Relaxed surfaces of ZnNiSi2O6 (C2/c)

Miller indices refer to the conventional cell with roughly a = 9.8 Å, b = 9.2 Å, c = 5.3 Å, beta = 110.9°. A slab's termination, or an adsorbate's site, needn't be the most stable one. Unless it was free, the lattice is the bulk crystal's, which may come from another functional.

A (010) slab (4 Ni, 24 O, 8 Si and 4 Zn atoms), relaxed in r2SCAN:
40
Lattice="5.2649 0 0 -1.8912 9.051 0 0 0 23.178" pbc="T T F"
O 2.618 1.215 7.179
O 3.388 7.836 7.179
Zn 3.949 0 7.269
Si 2.068 1.866 8.545
Si -1.327 7.185 8.545
O 1.981 3.482 8.627
O 4.026 5.569 8.627
Ni 0.371 4.525 8.76
O 0.542 1.325 8.96
O 0.2 7.726 8.96
O 3.157 1.337 9.684
O 2.849 7.714 9.684
Si 4.679 1.766 10.092
O -0.582 3.404 10.125
Ni 3.003 4.525 10.147
O 1.323 5.647 10.125
Si 1.327 7.285 10.092
O 5.027 1.065 11.495
O 0.979 7.986 11.495
Zn 1.316 0 11.581
Zn 0.371 4.525 11.597
O 1.925 3.461 11.683
O 4.081 5.59 11.683
Ni 3.949 0 13.033
O 2.269 1.121 13.053
Si 2.272 2.759 13.086
Si 3.734 6.292 13.086
O -1.527 7.93 13.053
O 3.795 3.188 13.494
O 2.212 5.863 13.494
O 1.145 3.201 14.218
O -0.404 5.85 14.218
Ni 1.316 0 14.418
O 4.971 1.043 14.551
Si -0.381 2.659 14.634
Si 1.122 6.392 14.634
O 1.035 8.008 14.551
Zn 3.003 4.525 15.91
O 4.333 3.311 16
O 1.673 5.74 16

A (010) slab with CO added as an adsorbate (1 C, 4 Ni, 25 O, 8 Si and 4 Zn atoms), relaxed in r2SCAN with the first 23 atoms held:
42
Lattice="5.2649 0 0 -1.8912 9.051 0 0 0 23.178" pbc="T T F"
O 2.618 1.215 5.929
O 3.388 7.836 5.929
Zn 3.949 0 6.019
Si 2.068 1.866 7.295
Si -1.327 7.185 7.295
O 1.981 3.482 7.377
O 4.026 5.569 7.377
Ni 0.371 4.525 7.51
O 0.542 1.325 7.71
O 0.2 7.726 7.71
O 3.157 1.337 8.434
O 2.849 7.714 8.434
Si 4.679 1.766 8.842
Si 1.327 7.285 8.842
O -0.582 3.404 8.875
Ni 3.003 4.525 8.897
O 1.323 5.647 8.875
O 5.027 1.065 10.245
O 0.979 7.986 10.245
Zn 1.316 0 10.331
Zn 0.371 4.525 10.347
O 1.925 3.461 10.433
O 4.081 5.59 10.433
O 2.252 1.116 11.818
Si 2.252 2.754 11.835
Si 3.754 6.299 11.84
O -1.493 7.937 11.849
Ni 2.058 9.039 11.777
O 2.241 5.83 12.244
O 3.762 3.209 12.255
O 1.115 3.194 12.958
O -0.388 5.818 12.967
Ni 1.337 0.054 13.281
O 4.899 1.045 13.278
O 1.072 7.963 13.255
Si -0.41 2.659 13.369
Si 1.141 6.359 13.365
Zn 3.028 4.537 14.648
O 1.68 5.728 14.75
O 4.333 3.295 14.758
C 2.058 0.744 14.952
O 2.476 0.902 15.985

A (010) slab (4 Ni, 24 O, 8 Si and 4 Zn atoms), relaxed in HSE06+D4 with the first 23 atoms held:
40
Lattice="5.2649 0 0 -1.8912 9.051 0 0 0 23.178" pbc="T T F"
O 2.618 1.215 5.929
O 3.388 7.836 5.929
Zn 3.949 0 6.019
Si 2.068 1.866 7.295
Si -1.327 7.185 7.295
O 1.981 3.482 7.377
O 4.026 5.569 7.377
Ni 0.371 4.525 7.51
O 0.542 1.325 7.71
O 0.2 7.726 7.71
O 3.157 1.337 8.434
O 2.849 7.714 8.434
Si 4.679 1.766 8.842
Si 1.327 7.285 8.842
O -0.582 3.404 8.875
Ni 3.003 4.525 8.897
O 1.323 5.647 8.875
O 5.027 1.065 10.245
O 0.979 7.986 10.245
Zn 1.316 0 10.331
Zn 0.371 4.525 10.347
O 1.925 3.461 10.433
O 4.081 5.59 10.433
Ni 3.949 0 11.772
O 2.27 1.124 11.794
Si 2.275 2.755 11.824
Si 3.731 6.296 11.824
O -1.529 7.927 11.794
O 3.796 3.184 12.23
O 2.21 5.867 12.23
O 1.147 3.196 12.953
O -0.406 5.855 12.953
Ni 1.316 0 13.155
O 4.974 1.046 13.29
O 1.033 8.005 13.29
Si -0.379 2.657 13.365
Si 1.12 6.394 13.365
Zn 3.003 4.525 14.642
O 4.336 3.308 14.727
O 1.67 5.743 14.727

A (010) slab with CO added as an adsorbate (1 C, 4 Ni, 25 O, 8 Si and 4 Zn atoms), relaxed in HSE06+D4 with the first 23 atoms held:
42
Lattice="5.2649 0 0 -1.8912 9.051 0 0 0 23.178" pbc="T T F"
O 2.618 1.215 5.929
O 3.388 7.836 5.929
Zn 3.949 0 6.019
Si 2.068 1.866 7.295
Si -1.327 7.185 7.295
O 1.981 3.482 7.377
O 4.026 5.569 7.377
Ni 0.371 4.525 7.51
O 0.542 1.325 7.71
O 0.2 7.726 7.71
O 3.157 1.337 8.434
O 2.849 7.714 8.434
Si 4.679 1.766 8.842
Si 1.327 7.285 8.842
O -0.582 3.404 8.875
Ni 3.003 4.525 8.897
O 1.323 5.647 8.875
O 5.027 1.065 10.245
O 0.979 7.986 10.245
Zn 1.316 0 10.331
Zn 0.371 4.525 10.347
O 1.925 3.461 10.433
O 4.081 5.59 10.433
O 2.256 1.119 11.805
Si 2.257 2.748 11.822
Si 3.747 6.302 11.826
O -1.505 7.931 11.826
Ni 2.056 9.041 11.766
O 3.766 3.203 12.241
O 2.234 5.837 12.23
O 1.121 3.187 12.943
O -0.394 5.829 12.952
Ni 1.328 0.041 13.248
O 4.907 1.047 13.274
Si 1.135 6.367 13.348
O 1.062 7.967 13.25
Si -0.403 2.656 13.35
Zn 3.038 4.549 14.613
O 4.336 3.297 14.731
O 1.68 5.735 14.725
C 2.126 0.764 14.999
O 2.588 0.935 16.002

A (010) slab with H added as an adsorbate (1 H, 4 Ni, 24 O, 8 Si and 4 Zn atoms, net moment 1 μB), relaxed in RPBE with the first 24 atoms held:
41
Lattice="5.4011 0 0 -1.628 9.312 0 0 0 23.5941" pbc="T T F"
Zn 4.051 0 6.02
O 2.732 1.278 5.963
O 3.742 8.034 5.963
Si 2.256 1.962 7.375
O 2.178 3.609 7.445
O 4.296 5.703 7.445
Si -1.183 7.35 7.375
Ni 0.536 4.656 7.619
O 0.721 1.43 7.844
O 0.352 7.882 7.844
O 3.414 1.437 8.469
O 3.06 7.875 8.469
Si 4.939 1.857 8.952
O -0.468 3.531 9.018
Ni 3.237 4.656 8.984
O 1.54 5.781 9.018
Si 1.535 7.455 8.952
O -0.181 1.117 10.376
O 1.253 8.195 10.376
Zn 0.536 4.656 10.537
Zn 1.35 0 10.557
O 2.067 3.539 10.719
O -0.994 5.773 10.719
Ni 4.051 0 12.109
O 2.354 1.122 12.071
Si 2.354 2.793 12.139
Si 4.12 6.532 12.134
O -1.261 8.198 12.093
O 3.882 3.2 12.626
O 2.586 6.117 12.606
O 1.171 3.241 13.24
O -0.113 6.076 13.255
Ni 1.354 0.033 13.571
O 5.139 1.038 13.627
O 1.332 8.268 13.61
Si -0.35 2.701 13.717
Si 1.422 6.615 13.705
H 1.88 0.762 14.69
O 4.562 3.376 15.126
Zn 3.244 4.662 15.058
O 1.919 5.939 15.113

A (010) slab with H added as an adsorbate (1 H, 4 Ni, 24 O, 8 Si and 4 Zn atoms, net moment 0.8 μB), relaxed in RPBE with the first 24 atoms held:
41
Lattice="5.4011 0 0 -1.628 9.312 0 0 0 23.5941" pbc="T T F"
Zn 4.051 0 6.02
O 2.732 1.278 5.963
O 3.742 8.034 5.963
Si 2.256 1.962 7.375
O 2.178 3.609 7.445
O 4.296 5.703 7.445
Si -1.183 7.35 7.375
Ni 0.536 4.656 7.619
O 0.721 1.43 7.844
O 0.352 7.882 7.844
O 3.414 1.437 8.469
O 3.06 7.875 8.469
Si 4.939 1.857 8.952
O -0.468 3.531 9.018
Ni 3.237 4.656 8.984
O 1.54 5.781 9.018
Si 1.535 7.455 8.952
O -0.181 1.117 10.376
O 1.253 8.195 10.376
Zn 0.536 4.656 10.537
Zn 1.35 0 10.557
O 2.067 3.539 10.719
O -0.994 5.773 10.719
Ni 4.051 0 12.109
O 2.379 1.15 12.082
Si 2.36 2.792 12.134
Si 4.18 6.552 12.14
O -1.276 8.215 12.115
O 3.87 3.201 12.729
O 2.715 6.082 12.773
O 0.015 6.14 13.21
O 1.167 3.234 13.259
Ni -0.22 9.256 13.592
Si -0.343 2.912 13.834
Si 1.505 6.681 13.766
O 1.487 8.328 13.756
O -0.189 1.219 14.126
H 4.482 0.765 14.585
O 4.621 3.645 15.217
Zn 3.261 4.863 15.157
O 1.867 6.028 15.235

A (010) slab (4 Ni, 24 O, 8 Si and 4 Zn atoms), relaxed in RPBE with the first 24 atoms held:
40
Lattice="5.4011 0 0 -1.628 9.312 0 0 0 23.5941" pbc="T T F"
Zn 4.051 0 6.02
O 2.732 1.278 5.963
O 3.742 8.034 5.963
Si 2.256 1.962 7.375
O 2.178 3.609 7.445
O 4.296 5.703 7.445
Si -1.183 7.35 7.375
Ni 0.536 4.656 7.619
O 0.721 1.43 7.844
O 0.352 7.882 7.844
O 3.414 1.437 8.469
O 3.06 7.875 8.469
Si 4.939 1.857 8.952
O -0.468 3.531 9.018
Ni 3.237 4.656 8.984
O 1.54 5.781 9.018
Si 1.535 7.455 8.952
O -0.181 1.117 10.376
O 1.253 8.195 10.376
Zn 0.536 4.656 10.537
Zn 1.35 0 10.557
O 2.067 3.539 10.719
O -0.994 5.773 10.719
Ni 4.051 0 12.109
O 2.355 1.127 12.077
Si 2.35 2.801 12.144
Si 4.125 6.515 12.142
O -1.282 8.188 12.076
O 3.873 3.223 12.628
O 2.601 6.095 12.626
O -0.091 6.089 13.249
O 1.166 3.231 13.251
Ni 1.348 0.005 13.475
O 1.364 8.27 13.646
O 5.11 1.053 13.655
Si -0.369 2.7 13.723
Si 1.443 6.623 13.718
O 4.559 3.388 15.134
Zn 3.239 4.666 15.078
O 1.918 5.942 15.133

A (010) slab (8 Ni, 48 O, 16 Si and 8 Zn atoms), relaxed in r2SCAN+U:
80
Lattice="5.2693 0 0 -1.892 9.0579 0 0 0 32.2223" pbc="T T F"
O 2.617 1.206 7.185
O 3.395 7.852 7.185
Zn 3.952 0 7.272
Si 2.077 1.86 8.554
O 1.986 3.476 8.62
O 4.026 5.582 8.62
Si -1.334 7.198 8.554
Ni 0.371 4.529 8.759
O 0.555 1.318 8.982
O 0.188 7.74 8.982
O 3.176 1.336 9.687
O 2.837 7.722 9.687
Si 4.694 1.765 10.103
O -0.571 3.402 10.138
Ni 3.006 4.529 10.146
O 1.313 5.656 10.138
Si 1.318 7.293 10.103
O 5.027 1.076 11.518
O 0.985 7.982 11.518
Zn 0.371 4.529 11.6
Zn 1.317 0 11.693
O 1.951 3.453 11.669
O 4.061 5.605 11.669
Ni 3.952 0 12.971
O 2.271 1.116 13.104
Si 2.271 2.749 13.081
Si 3.741 6.309 13.081
O -1.528 7.942 13.104
O 3.74 3.239 13.595
O 2.272 5.819 13.595
O 1.102 3.238 14.123
O -0.36 5.82 14.123
O 4.901 1.113 14.606
Si -0.366 2.745 14.635
Si 1.109 6.312 14.635
O 1.111 7.945 14.606
Ni 1.317 0 14.726
Zn 3.952 0 16.009
O -0.681 3.435 16.058
O 1.423 5.622 16.058
O 2.369 1.093 16.165
Zn 3.006 4.529 16.214
O -1.627 7.965 16.165
Ni 0.371 4.529 17.497
Si 2.054 1.784 17.588
O 2.057 3.416 17.617
O 3.955 5.642 17.617
Si -1.312 7.274 17.588
O 0.586 1.291 18.099
O 0.156 7.767 18.099
O 3.218 1.29 18.628
O 2.794 7.768 18.628
Si 4.687 1.78 19.141
O -0.582 3.413 19.119
O 1.325 5.645 19.119
Si 1.325 7.278 19.141
Ni 3.006 4.529 19.252
Zn 0.371 4.529 20.53
Zn 1.317 0 20.622
O 5.007 1.076 20.553
O 1.005 7.982 20.553
O 1.931 3.453 20.705
O 4.081 5.604 20.705
Ni 3.952 0 22.077
O 2.259 1.127 22.084
Si 2.264 2.764 22.12
Si 3.748 6.294 22.12
O -1.516 7.931 22.084
O 3.782 3.193 22.536
O 2.23 5.865 22.536
O 1.134 3.211 23.241
O -0.391 5.847 23.241
Ni 1.317 0 23.463
O 4.972 1.053 23.602
O 1.04 8.004 23.602
Si -0.388 2.669 23.669
Si 1.131 6.389 23.669
O 4.341 3.323 25.038
Zn 3.006 4.529 24.95
O 1.671 5.735 25.038

A (110) slab (8 Ni, 48 O, 16 Si and 8 Zn atoms), relaxed in r2SCAN+U:
80
Lattice="5.2693 0 0 -1.892 12.7845 0 0 0 26.2584" pbc="T T F"
O 0.636 5.274 6.917
O 2.323 11.666 6.918
O 0.545 2.458 7.421
O 2.234 8.85 7.422
Ni 4.857 0.584 7.503
Ni 1.276 6.977 7.503
Si 0.528 4.029 7.892
Si 2.216 10.421 7.893
O 2.911 6.357 8.342
O -0.67 12.749 8.342
Zn 1.972 1.752 8.607
Zn 3.66 8.144 8.608
O 1.899 3.974 8.898
O 4.521 4.221 8.916
O 3.587 10.367 8.898
O 0.939 10.613 8.916
O 3.746 1.081 9.104
O 0.166 7.473 9.103
Si 3.138 5.024 9.213
Si -0.443 11.416 9.213
Si 4.193 1.407 10.623
O 0.45 2.034 10.598
Si 0.613 7.799 10.623
O 2.14 8.426 10.597
O 3.251 5.399 10.785
O -0.33 11.792 10.785
O 3.068 2.491 11.127
O -0.512 8.883 11.127
Zn -0.391 4.812 11.581
Zn 1.298 11.204 11.581
O 4.175 0.21 11.735
O 0.595 6.601 11.735
Si 1.558 2.451 11.756
Si 3.247 8.844 11.756
O 1.179 3.934 12.253
O 2.868 10.327 12.252
Ni 2.252 5.721 12.512
Ni -1.329 12.113 12.512
O 1.523 1.26 12.863
O 3.212 7.653 12.863
O 3.95 5.03 13.395
O 0.369 11.423 13.395
Ni 3.221 0.57 13.746
Ni -0.36 6.962 13.746
O 4.293 2.356 14.006
O 0.713 8.749 14.006
Si 3.914 3.839 14.503
O 1.297 6.082 14.523
Si 0.334 10.232 14.502
O 2.986 12.473 14.523
Zn 0.594 1.479 14.677
Zn 2.283 7.871 14.677
O 2.404 3.8 15.131
O -1.176 10.192 15.131
O 2.222 0.891 15.473
O 3.91 7.284 15.473
Si 1.279 4.884 15.636
Si 2.968 11.276 15.635
O -0.248 4.257 15.661
O 1.442 10.649 15.661
Si 2.335 1.267 17.045
Si 4.023 7.659 17.046
O 1.726 5.21 17.155
O 3.415 11.602 17.155
O 0.953 2.07 17.342
O 2.641 8.462 17.343
O 3.574 2.316 17.36
O -0.007 8.709 17.361
Zn 3.501 4.539 17.651
Zn -0.08 10.931 17.651
O 4.251 6.326 17.916
O 0.67 12.718 17.916
Si -0.324 2.262 18.366
Si 1.364 8.654 18.366
O -0.342 3.833 18.837
Ni 0.616 5.706 18.755
O 1.347 10.226 18.837
Ni 2.305 12.099 18.755
O 4.838 1.017 19.341
O 1.256 7.409 19.341
